Relaxed surfaces of Ti2Ge (P63/mmc)

Miller indices refer to the conventional cell with roughly a = 4.5 Å, c = 5.4 Å. A slab's termination, or an adsorbate's site, needn't be the most stable one. Unless it was free, the lattice is the bulk crystal's, which may come from another functional.

A (11-20) slab (16 Ge and 32 Ti atoms), relaxed in RPBE:
48
Lattice="7.8753 0 0 0 10.861 0 0 0 21.5202" pbc="T T F"
Ge 2.44 1.358 7.129
Ge 5.435 4.073 7.129
Ge 2.44 6.788 7.129
Ge 5.435 9.503 7.129
Ti 5.1 1.358 7.356
Ti 2.775 4.073 7.356
Ti 5.1 6.788 7.356
Ti 2.775 9.503 7.356
Ti 0 0 7.5
Ti 0 2.715 7.5
Ti 0 5.43 7.5
Ti 0 8.146 7.5
Ti 3.938 0 9.536
Ti 3.938 2.715 9.536
Ti 3.938 5.43 9.536
Ti 3.938 8.146 9.536
Ti 1.323 1.358 9.624
Ge 6.537 1.358 9.593
Ge 1.338 4.073 9.593
Ti 6.552 4.073 9.624
Ti 1.323 6.788 9.624
Ge 6.537 6.788 9.593
Ge 1.338 9.503 9.593
Ti 6.552 9.503 9.624
Ge 2.6 1.358 11.927
Ti 5.261 1.358 11.896
Ti 2.615 4.073 11.896
Ge 5.275 4.073 11.927
Ge 2.6 6.788 11.927
Ti 5.261 6.788 11.896
Ti 2.615 9.503 11.896
Ge 5.275 9.503 11.927
Ti 0 0 11.984
Ti 0 2.715 11.984
Ti 0 5.43 11.984
Ti 0 8.146 11.984
Ti 3.938 0 14.02
Ti 3.938 2.715 14.02
Ti 3.938 5.43 14.02
Ti 3.938 8.146 14.02
Ti 1.162 1.358 14.165
Ti 6.713 4.073 14.165
Ti 1.162 6.788 14.165
Ti 6.713 9.503 14.165
Ge 6.378 1.358 14.392
Ge 1.498 4.073 14.392
Ge 6.378 6.788 14.392
Ge 1.498 9.503 14.392

A (11-20) slab with O added as an adsorbate (16 Ge, 1 O and 32 Ti atoms), relaxed in RPBE with the first 24 atoms held:
49
Lattice="7.8753 0 0 0 10.861 0 0 0 21.5202" pbc="T T F"
Ge 2.44 1.358 5.879
Ge 5.435 4.073 5.879
Ge 2.44 6.788 5.879
Ge 5.435 9.503 5.879
Ti 5.1 1.358 6.106
Ti 2.775 4.073 6.106
Ti 5.1 6.788 6.106
Ti 2.775 9.503 6.106
Ti 0 0 6.25
Ti 0 2.715 6.25
Ti 0 5.43 6.25
Ti 0 8.146 6.25
Ti 3.938 0 8.286
Ge 6.537 1.358 8.343
Ti 3.938 2.715 8.286
Ge 1.338 4.073 8.343
Ti 3.938 5.43 8.286
Ge 6.537 6.788 8.343
Ti 3.938 8.146 8.286
Ge 1.338 9.503 8.343
Ti 1.323 1.358 8.374
Ti 6.552 4.073 8.374
Ti 1.323 6.788 8.374
Ti 6.552 9.503 8.374
Ti 5.235 1.345 10.625
Ti 5.235 6.801 10.625
Ge 2.584 1.36 10.692
Ti 7.874 2.691 10.708
Ti 2.599 4.073 10.652
Ge 5.259 4.073 10.658
Ti 7.874 5.455 10.708
Ge 2.584 6.786 10.692
Ti 7.864 8.161 10.726
Ti 2.617 9.503 10.672
Ge 5.277 9.503 10.651
Ti 7.864 10.845 10.726
Ti 3.886 0.031 12.811
Ti 3.949 2.732 12.782
Ti 3.949 5.414 12.782
Ti 3.886 8.115 12.811
Ti 1.192 1.362 12.943
Ti 6.765 4.073 12.883
Ti 1.192 6.784 12.943
Ge 6.452 1.43 12.988
Ge 6.452 6.715 12.988
Ti 6.588 9.503 13.006
Ge 1.401 9.503 13.109
Ge 1.541 4.073 13.2
O 4.815 9.503 13.845
